Relaxed surfaces of Sc36As32Te8Na (P3m1)

Miller indices refer to the conventional cell with roughly a = 7.8 Å, c = 33.0 Å. A slab's termination, or an adsorbate's site, needn't be the most stable one. Unless it was free, the lattice is the bulk crystal's, which may come from another functional.

A (0001) slab (64 As, 2 Na, 72 Sc and 16 Te atoms), relaxed in r2SCAN+rVV10 with the first 120 atoms held:
154
Lattice="7.7424 0 0 0 13.4103 0 0 0 48.0803" pbc="T T F"
As 0 0 13.006
As 3.871 0.003 13.014
As 1.938 3.351 13.014
As 5.804 3.351 13.014
As 0 6.708 13.014
As 3.871 6.705 13.006
As 1.933 10.056 13.014
As 5.81 10.056 13.014
Sc 0 2.233 14.583
Sc 3.871 2.235 14.588
Sc 1.937 5.588 14.583
Sc 5.805 5.588 14.583
Sc 0 8.94 14.588
Sc 3.871 8.938 14.583
Sc 1.934 12.294 14.583
Sc 5.808 12.294 14.583
As 1.935 1.117 16.166
As 5.807 1.117 16.166
As 0 4.47 16.165
As 3.871 4.471 16.166
As 1.936 7.822 16.166
As 5.806 7.822 16.166
As 0 11.176 16.166
As 3.871 11.175 16.165
Sc 0 0 17.737
Sc 3.871 -0.001 17.736
Sc 1.935 3.353 17.736
Sc 5.807 3.353 17.736
Sc 0 6.704 17.736
Sc 3.871 6.705 17.737
Sc 1.936 10.058 17.736
Sc 5.806 10.058 17.736
As 0 2.235 19.313
As 3.871 2.235 19.312
As 1.936 5.588 19.313
As 5.807 5.588 19.313
As 0 8.94 19.312
As 3.871 8.94 19.313
As 1.936 12.293 19.313
As 5.807 12.293 19.313
Sc 1.936 1.118 20.883
Sc 5.807 1.118 20.883
Sc 0 4.47 20.884
Sc 3.871 4.47 20.883
Sc 1.935 7.823 20.883
Sc 5.807 7.823 20.883
Sc 0 11.175 20.883
Sc 3.871 11.175 20.884
As 0 0 22.458
As 3.871 0 22.458
As 1.936 3.353 22.458
As 5.807 3.353 22.458
As 0 6.705 22.458
As 3.871 6.705 22.458
As 1.936 10.058 22.458
As 5.807 10.058 22.458
Sc 0 2.235 24.03
Sc 3.871 2.235 24.03
Sc 1.936 5.588 24.03
Sc 5.807 5.588 24.03
Sc 0 8.94 24.03
Sc 3.871 8.94 24.03
Sc 1.936 12.293 24.03
Sc 5.807 12.293 24.03
As 1.936 1.118 25.603
As 5.807 1.118 25.603
As 0 4.47 25.603
As 3.871 4.47 25.603
As 1.936 7.823 25.603
As 5.807 7.823 25.603
As 0 11.175 25.603
As 3.871 11.175 25.603
Sc 0 0 27.177
Sc 3.871 0 27.177
Sc 1.936 3.353 27.177
Sc 5.807 3.353 27.177
Sc 0 6.705 27.177
Sc 3.871 6.705 27.177
Sc 1.936 10.058 27.177
Sc 5.807 10.058 27.177
As 0 2.235 28.748
As 3.871 2.235 28.748
As 1.936 5.588 28.748
As 5.807 5.588 28.748
As 0 8.94 28.748
As 3.871 8.94 28.748
As 1.936 12.293 28.748
As 5.807 12.293 28.748
Sc 1.935 1.117 30.324
Sc 5.807 1.117 30.324
Sc 0 4.47 30.324
Sc 3.871 4.47 30.324
Sc 1.936 7.823 30.324
Sc 5.807 7.823 30.324
Sc 0 11.176 30.324
Sc 3.871 11.175 30.324
As 0 0 31.895
As 3.871 0 31.894
As 1.936 3.353 31.894
As 5.807 3.353 31.894
As 0 6.705 31.894
As 3.871 6.705 31.895
As 1.936 10.058 31.894
As 5.807 10.058 31.894
Sc 0 2.237 33.476
Sc 3.871 2.235 33.475
Sc 1.934 5.587 33.476
Sc 5.808 5.587 33.476
Sc 0 8.94 33.475
Sc 3.871 8.942 33.476
Sc 1.937 12.292 33.476
Sc 5.806 12.292 33.476
As 1.933 1.116 35.046
As 5.81 1.116 35.046
As 3.871 4.473 35.046
As 1.939 7.821 35.046
As 5.804 7.821 35.046
As 0 11.179 35.046
As 0 4.47 35.055
As 3.871 11.175 35.055
Na 0 0.012 7.686
Te 0 2.314 9.623
Te 3.871 2.252 9.604
Te 1.94 5.614 9.6
Te 5.802 5.614 9.6
Te 0 8.922 9.6
Te 3.871 8.908 9.604
Te 1.979 12.247 9.627
Te 5.764 12.247 9.627
Sc 1.942 1.123 11.415
Sc 5.8 1.123 11.415
Sc 0 4.503 11.432
Sc 3.871 4.476 11.418
Sc 1.935 7.823 11.429
Sc 5.808 7.823 11.429
Sc 3.871 11.145 11.443
Sc 0 11.163 11.423
Sc 1.938 3.327 36.635
Sc 5.805 3.327 36.635
Sc 0 6.73 36.633
Sc 3.871 6.707 36.642
Sc 1.919 10.071 36.633
Sc 5.824 10.071 36.633
Sc 0 13.407 36.632
Sc 3.871 13.406 36.634
Te 1.899 5.553 38.436
Te 5.843 5.553 38.436
Te 3.871 9.007 38.439
Te 0 2.204 38.456
Te 3.871 2.208 38.462
Te 0 8.962 38.455
Te 1.931 12.308 38.46
Te 5.811 12.308 38.46
Na 3.871 6.717 40.418

A (0001) slab (32 As, 1 Na, 36 Sc and 8 Te atoms), relaxed in r2SCAN+rVV10 with the first 56 atoms held:
77
Lattice="7.7424 0 0 -3.8712 6.7052 0 0 0 45.9388" pbc="T T F"
Sc 0 2.233 12.442
Sc 3.871 2.235 12.447
Sc -1.937 5.588 12.442
Sc 1.937 5.588 12.442
As 1.935 1.117 14.024
As 5.807 1.117 14.024
As 0 4.47 14.023
As 3.871 4.471 14.024
Sc 0 0 15.596
Sc 3.871 -0.001 15.594
Sc -1.935 3.353 15.594
Sc 1.935 3.353 15.594
As 0 2.235 17.171
As 3.871 2.235 17.171
As -1.936 5.588 17.171
As 1.936 5.588 17.171
Sc 1.936 1.118 18.742
Sc 5.807 1.118 18.742
Sc 0 4.47 18.743
Sc 3.871 4.47 18.742
As 0 0 20.316
As 3.871 0 20.316
As -1.936 3.353 20.316
As 1.936 3.353 20.316
Sc 0 2.235 21.889
Sc 3.871 2.235 21.889
Sc -1.936 5.588 21.889
Sc 1.936 5.588 21.889
As 1.936 1.118 23.461
As 5.807 1.118 23.461
As 0 4.47 23.461
As 3.871 4.47 23.461
Sc 0 0 25.035
Sc 3.871 0 25.035
Sc -1.936 3.353 25.035
Sc 1.936 3.353 25.035
As 0 2.235 26.606
As 3.871 2.235 26.607
As -1.936 5.588 26.606
As 1.936 5.588 26.606
Sc 1.935 1.117 28.183
Sc 5.807 1.117 28.183
Sc 0 4.47 28.183
Sc 3.871 4.47 28.183
As 0 0 29.754
As 3.871 0 29.753
As -1.936 3.353 29.753
As 1.936 3.353 29.753
Sc 0 2.237 31.334
Sc 3.871 2.235 31.334
Sc -1.934 5.587 31.334
Sc 1.934 5.587 31.334
As 1.933 1.116 32.905
As 5.81 1.116 32.905
As 0 4.47 32.914
As 3.871 4.473 32.905
Te 0 2.237 7.445
Te 3.871 2.235 7.443
Te -1.934 5.587 7.445
Te 1.934 5.587 7.445
Sc 1.936 1.118 9.277
Sc 5.807 1.118 9.277
Sc 0 4.47 9.281
Sc 3.871 4.47 9.277
As 0 0 10.869
As 3.871 0.002 10.868
As 1.937 3.352 10.868
As 5.805 3.352 10.868
Sc 0 0 34.496
Sc 3.871 0.023 34.484
Sc 1.955 3.341 34.484
Sc 5.787 3.341 34.484
Te 3.871 2.235 36.309
Te 0 2.281 36.284
Te -1.896 5.565 36.284
Te 1.896 5.565 36.284
Na 0 0 38.205

A (01-12) slab (64 As, 2 Na, 72 Sc and 16 Te atoms), relaxed in r2SCAN+rVV10 with the first 102 atoms held:
154
Lattice="7.7424 0 0 0 35.7878 0 0 0 32.0503" pbc="T T F"
As 1.936 1.039 11.807
As 5.807 1.039 11.807
Sc 1.937 24.935 11.791
Sc 5.805 24.935 11.791
As 0 26.82 12.235
As 3.871 26.821 12.234
Sc 0 2.917 12.253
Sc 3.871 2.917 12.253
As 1.936 4.793 12.701
As 5.807 4.793 12.701
Sc 1.935 28.695 12.683
Sc 5.807 28.695 12.683
Sc 0 6.673 13.146
Sc 3.871 6.673 13.146
As 0 30.576 13.128
As 3.871 30.576 13.128
Na 3.871 17.903 13.429
As 1.936 8.547 13.594
As 5.807 8.547 13.594
Sc 1.936 32.451 13.575
Sc 5.807 32.451 13.575
Te 1.906 20.342 13.667
Te 5.836 20.342 13.667
Sc 0 10.432 14.038
Sc 3.871 10.432 14.036
Sc 0 22.439 14.006
Sc 3.871 22.422 14.02
As 0 34.33 14.022
As 3.871 34.33 14.022
Sc 1.936 0.419 14.469
Sc 5.807 0.419 14.469
As 1.939 12.308 14.487
As 5.804 12.308 14.487
As 1.938 24.318 14.454
As 5.804 24.318 14.454
As 0 2.295 14.915
As 3.871 2.295 14.915
Sc 0 14.192 14.912
Sc 3.871 14.206 14.923
Sc 0 26.192 14.902
Sc 3.871 26.196 14.898
Te 1.909 16.296 15.3
Te 5.833 16.296 15.3
As 1.935 28.078 15.344
As 5.807 28.078 15.344
Sc 1.936 4.173 15.362
Sc 5.807 4.173 15.362
As 0 6.049 15.809
As 3.871 6.049 15.809
Sc 0 29.953 15.791
Sc 3.871 29.952 15.792
As 1.936 31.833 16.236
As 5.807 31.833 16.236
Sc 1.936 7.929 16.255
Sc 5.807 7.929 16.255
As 0 9.804 16.702
As 3.871 9.804 16.702
Te 0 21.579 16.728
Sc 0 33.708 16.684
Sc 3.871 33.708 16.684
Te 3.871 21.563 16.771
Sc 1.934 11.689 17.146
Sc 5.808 11.689 17.146
Sc 1.941 23.675 17.119
Sc 5.802 23.675 17.119
As 1.936 35.586 17.13
As 5.807 35.586 17.13
Sc 0 1.675 17.577
Sc 3.871 1.675 17.577
As 0 13.572 17.59
As 3.871 13.562 17.59
As 0 25.566 17.564
As 3.871 25.573 17.557
As 1.936 3.552 18.024
As 5.807 3.552 18.024
Sc 1.949 15.457 18.042
Sc 5.793 15.457 18.042
Sc 1.934 27.448 18.008
Sc 5.808 27.448 18.008
Te 0 17.535 18.366
Te 3.871 17.573 18.384
Sc 0 5.43 18.47
Sc 3.871 5.43 18.47
As 0 29.334 18.451
As 3.871 29.333 18.452
As 1.936 7.305 18.917
As 5.807 7.305 18.917
Sc 1.936 31.208 18.899
Sc 5.806 31.208 18.899
As 0 33.089 19.345
As 3.871 33.089 19.345
Sc 0 9.186 19.363
Sc 3.871 9.185 19.363
Na 0 20.416 19.645
As 1.936 11.06 19.811
As 5.807 11.06 19.811
Sc 1.935 34.964 19.792
Sc 5.807 34.964 19.792
As 0 1.055 20.238
As 3.871 1.055 20.238
Sc 0 12.944 20.253
Sc 3.871 12.944 20.254
Te 1.943 18.82 6.127
Te 5.799 18.82 6.127
Sc 0 20.275 7.617
Sc 3.871 20.263 7.633
As 1.938 22.098 8.192
As 5.804 22.098 8.192
Sc 0 23.822 8.826
Sc 3.871 23.819 8.832
As 1.936 25.712 9.093
As 5.807 25.712 9.093
Sc 0 27.496 9.688
Sc 3.871 27.497 9.687
As 1.936 29.4 9.962
As 5.807 29.4 9.962
Te 0 19.099 10.201
Te 3.871 19.074 10.229
Sc 0 31.206 10.569
Sc 3.871 31.206 10.57
Sc 1.929 21.152 10.848
Sc 5.813 21.152 10.848
As 1.936 33.117 10.843
As 5.807 33.117 10.843
As 0 23.066 11.375
As 3.871 23.059 11.379
Sc 0 34.925 11.467
Sc 3.871 34.925 11.467
Sc 1.936 2.957 20.579
Sc 5.807 2.957 20.579
As 1.936 14.823 20.67
As 5.806 14.823 20.67
As 0 4.766 21.203
As 3.871 4.766 21.203
Sc 0 16.73 21.193
Sc 3.871 16.746 21.166
Sc 1.936 6.679 21.477
Sc 5.807 6.679 21.477
Te 1.937 18.814 21.804
Te 5.806 18.814 21.804
As 0 8.487 22.085
As 3.871 8.487 22.085
Sc 1.935 10.393 22.36
Sc 5.807 10.393 22.36
As 0 12.182 22.954
As 3.871 12.182 22.955
Sc 1.937 14.079 23.216
Sc 5.805 14.079 23.216
As 0 15.807 23.849
As 3.871 15.819 23.833
Sc 1.932 17.645 24.406
Sc 5.811 17.645 24.406
Te 0 19.126 25.869
Te 3.871 19.106 25.88
